Relaxed structures: F-43m GaAs(110) on P-3m1 SrMg2As2(0001)

4 cells of GaAs(110) on 5 of SrMg2As2(0001), with [1-10] along [1-100]; the film is strained by −2.6% and −4.6% in the plane and +2.0% along its normal. The learned potential PET-MAD placed the film on the substrate, for up to three pairs of terminations. DFT then relaxed up to 6 Å on each side of the interface, with the rest of the substrate held and the rest of the film rigid, and the same atoms of each slab alone.

The interface (78 As, 48 Ga, 30 Mg and 15 Sr atoms), relaxed in r2SCAN+rVV10:
171
Lattice="0 7.6245 0 -11.0049 -3.8122 0 0 0 60.48" pbc="T T F"
Mg -8.808 -2.538 7.643
Mg -6.607 1.274 7.643
Mg -2.205 1.274 7.643
Mg -4.406 5.087 7.643
Mg -0.004 5.087 7.643
As -6.606 -1.269 8.229
As -8.807 2.544 8.229
As -4.405 2.544 8.229
As -0.003 2.544 8.229
As -2.204 6.356 8.229
Sr -11.004 -3.808 10.24
Sr -8.803 0.004 10.24
Sr -4.401 0.004 10.24
Sr -6.602 3.816 10.24
Sr -2.2 3.816 10.24
As -8.804 -2.542 12.159
As -6.603 1.271 12.159
As -2.201 1.271 12.159
As -4.402 5.083 12.159
As 0 5.083 12.159
Mg -6.603 -1.271 12.965
Mg -8.804 2.542 12.965
Mg -4.402 2.542 12.965
Mg 0 2.542 12.965
Mg -2.201 6.354 12.965
Mg -8.804 -2.542 14.864
Mg -6.603 1.271 14.864
Mg -2.201 1.271 14.864
Mg -4.402 5.083 14.864
Mg 0 5.083 14.864
As -6.603 -1.271 15.67
As -8.804 2.542 15.67
As -4.402 2.542 15.67
As 0 2.542 15.67
As -2.201 6.354 15.67
Sr -8.804 0 17.609
Sr -4.402 0 17.609
Sr 0 0 17.609
Sr -6.603 3.812 17.609
Sr -2.201 3.812 17.609
As -8.804 -2.542 19.547
As -6.603 1.271 19.547
As -2.201 1.271 19.547
As -4.402 5.083 19.547
As 0 5.083 19.547
Mg -6.603 -1.271 20.354
Mg -8.804 2.542 20.354
Mg -4.402 2.542 20.354
Mg 0 2.542 20.354
Mg -2.201 6.354 20.354
Mg -8.804 -2.542 22.253
Mg -6.603 1.271 22.253
Mg -2.201 1.271 22.253
Mg -4.402 5.083 22.253
Mg 0 5.083 22.253
As -6.61 -1.276 23.048
As -11.001 -1.295 23.074
As -8.806 2.55 23.064
As -4.4 2.533 23.052
As -2.197 6.373 23.056
Sr -2.208 3.817 24.927
Sr -8.775 -0.022 24.997
Sr -4.441 0.013 24.992
Sr -10.991 3.797 25
Sr -6.608 3.821 25.003
As -0.016 5.056 26.649
As -4.322 5.093 26.698
As -6.675 1.247 26.869
As -8.645 -2.538 27.331
As -2.273 1.242 27.487
Mg -4.632 2.678 27.614
Mg -2.131 6.217 27.633
Mg -8.88 2.423 27.657
Mg -6.312 -1.198 27.826
Mg -0.033 2.695 27.775
Ga -8.871 -2.716 29.945
Ga -3.126 1.089 29.936
As -4.717 -0.789 29.992
As -10.374 3.004 29.971
As -10.266 -0.789 30.195
As -4.712 2.913 30.16
Ga -9.027 1.156 30.606
Ga -3.529 4.882 30.592
As -7.397 4.895 32.018
Ga -5.887 -0.859 32.135
As -1.882 1.016 32.092
Ga -5.946 3.005 32.226
Ga -0.358 6.803 32.213
As -7.33 1.063 32.26
Ga -0.471 2.928 32.259
As -1.827 4.903 32.271
Ga -8.619 -2.734 34.163
As -4.638 -0.835 34.227
Ga -3.167 1.05 34.19
As -4.604 2.971 34.244
As -10.112 -0.865 34.254
Ga -8.697 1.053 34.27
As -10.078 2.994 34.255
Ga -3.197 4.896 34.272
Ga -5.927 -0.842 36.275
As -7.358 1.065 36.275
As -1.855 1.065 36.275
Ga -5.927 2.97 36.275
Ga -0.425 2.97 36.275
As -7.358 4.877 36.275
As -1.855 4.877 36.275
Ga -0.425 6.782 36.275
Ga -8.678 -2.748 38.313
As -10.109 -0.841 38.313
As -4.606 -0.841 38.313
Ga -8.678 1.064 38.313
Ga -3.176 1.064 38.313
As -10.109 2.971 38.313
As -4.606 2.971 38.313
Ga -3.176 4.876 38.313
Ga -5.927 -0.842 40.352
As -7.358 1.065 40.352
As -1.855 1.065 40.352
Ga -5.927 2.97 40.352
Ga -0.425 2.97 40.352
As -7.358 4.877 40.352
As -1.855 4.877 40.352
Ga -0.425 6.782 40.352
Ga -8.678 -2.748 42.39
As -10.109 -0.841 42.39
As -4.606 -0.841 42.39
Ga -8.678 1.064 42.39
Ga -3.176 1.064 42.39
As -10.109 2.971 42.39
As -4.606 2.971 42.39
Ga -3.176 4.876 42.39
Ga -5.927 -0.842 44.428
As -7.358 1.065 44.428
As -1.855 1.065 44.428
Ga -5.927 2.97 44.428
Ga -0.425 2.97 44.428
As -7.358 4.877 44.428
As -1.855 4.877 44.428
Ga -0.425 6.782 44.428
Ga -8.678 -2.748 46.466
As -10.109 -0.841 46.466
As -4.606 -0.841 46.466
Ga -8.678 1.064 46.466
Ga -3.176 1.064 46.466
As -10.109 2.971 46.466
As -4.606 2.971 46.466
Ga -3.176 4.876 46.466
Ga -5.944 -0.844 48.477
As -7.384 1.063 48.526
As -1.882 1.063 48.526
Ga -5.944 2.969 48.477
Ga -0.441 2.969 48.477
As -7.384 4.875 48.526
As -1.882 4.875 48.526
Ga -0.441 6.781 48.477
As -10.107 -0.847 50.504
As -4.604 -0.847 50.504
As -10.107 2.965 50.504
As -4.604 2.965 50.504
Ga -8.659 -2.753 50.643
Ga -8.659 1.059 50.643
Ga -3.156 1.059 50.643
Ga -3.156 4.871 50.643
Ga -6.348 -0.85 52.148
Ga -6.348 2.962 52.148
Ga -0.846 2.962 52.148
Ga -0.846 6.774 52.148
As -7.569 1.056 52.858
As -2.067 1.056 52.858
As -7.569 4.868 52.858
As -2.067 4.868 52.858

The strained slab of F-43m GaAs(110) alone (48 As and 48 Ga atoms), relaxed in r2SCAN+rVV10:
96
Lattice="0 7.6245 0 -11.0049 -3.8122 0 0 0 36" pbc="T T F"
As -10.326 -0.844 6.502
As -4.824 -0.844 6.502
As -10.327 2.968 6.502
As -4.824 2.968 6.502
Ga -9.105 -2.75 7.218
Ga -9.105 1.062 7.218
Ga -3.602 1.062 7.219
Ga -3.602 4.874 7.219
Ga -5.91 -0.843 8.719
Ga -5.91 2.969 8.719
Ga -0.408 2.969 8.719
Ga -0.407 6.782 8.719
As -7.363 1.063 8.862
As -1.861 1.063 8.862
As -7.363 4.875 8.862
As -1.861 4.876 8.862
As -10.147 -0.842 10.835
As -4.645 -0.842 10.835
As -10.147 2.97 10.835
As -4.645 2.97 10.835
Ga -8.703 -2.748 10.893
Ga -8.703 1.064 10.893
Ga -3.2 1.064 10.893
Ga -3.2 4.877 10.893
Ga -5.937 -0.841 12.905
As -7.367 1.066 12.905
As -1.865 1.066 12.905
Ga -5.937 2.971 12.905
Ga -0.435 2.971 12.905
As -7.367 4.878 12.905
As -1.865 4.878 12.905
Ga -0.435 6.783 12.905
Ga -8.688 -2.747 14.943
As -10.119 -0.84 14.943
As -4.616 -0.84 14.943
Ga -8.688 1.065 14.943
Ga -3.186 1.065 14.943
As -10.119 2.972 14.943
As -4.616 2.972 14.943
Ga -3.186 4.877 14.943
Ga -5.937 -0.841 16.982
As -7.367 1.066 16.981
As -1.865 1.066 16.981
Ga -5.937 2.971 16.982
Ga -0.435 2.971 16.982
As -7.367 4.878 16.981
As -1.865 4.878 16.981
Ga -0.435 6.783 16.982
Ga -8.688 -2.747 19.02
As -10.119 -0.84 19.02
As -4.616 -0.84 19.02
Ga -8.688 1.065 19.02
Ga -3.186 1.065 19.02
As -10.119 2.972 19.02
As -4.616 2.972 19.02
Ga -3.186 4.877 19.02
Ga -5.937 -0.841 21.058
As -7.367 1.066 21.058
As -1.865 1.066 21.058
Ga -5.937 2.971 21.058
Ga -0.435 2.971 21.058
As -7.367 4.878 21.058
As -1.865 4.878 21.058
Ga -0.435 6.783 21.058
Ga -8.688 -2.747 23.096
As -10.119 -0.84 23.096
As -4.616 -0.84 23.096
Ga -8.688 1.065 23.096
Ga -3.186 1.065 23.096
As -10.119 2.972 23.096
As -4.616 2.972 23.096
Ga -3.186 4.877 23.096
Ga -5.953 -0.843 25.107
Ga -5.953 2.969 25.107
Ga -0.451 2.969 25.107
Ga -0.451 6.782 25.107
As -7.394 1.064 25.155
As -1.891 1.064 25.155
As -7.394 4.876 25.155
As -1.891 4.876 25.155
As -10.117 -0.846 27.134
As -4.614 -0.846 27.134
As -10.117 2.966 27.134
As -4.614 2.966 27.134
Ga -8.668 -2.752 27.272
Ga -8.668 1.06 27.272
Ga -3.166 1.06 27.272
Ga -3.166 4.872 27.272
Ga -6.358 -0.849 28.777
Ga -6.358 2.963 28.777
Ga -0.856 2.963 28.777
Ga -0.856 6.775 28.777
As -7.579 1.057 29.488
As -2.076 1.057 29.488
As -7.579 4.869 29.488
As -2.076 4.869 29.488
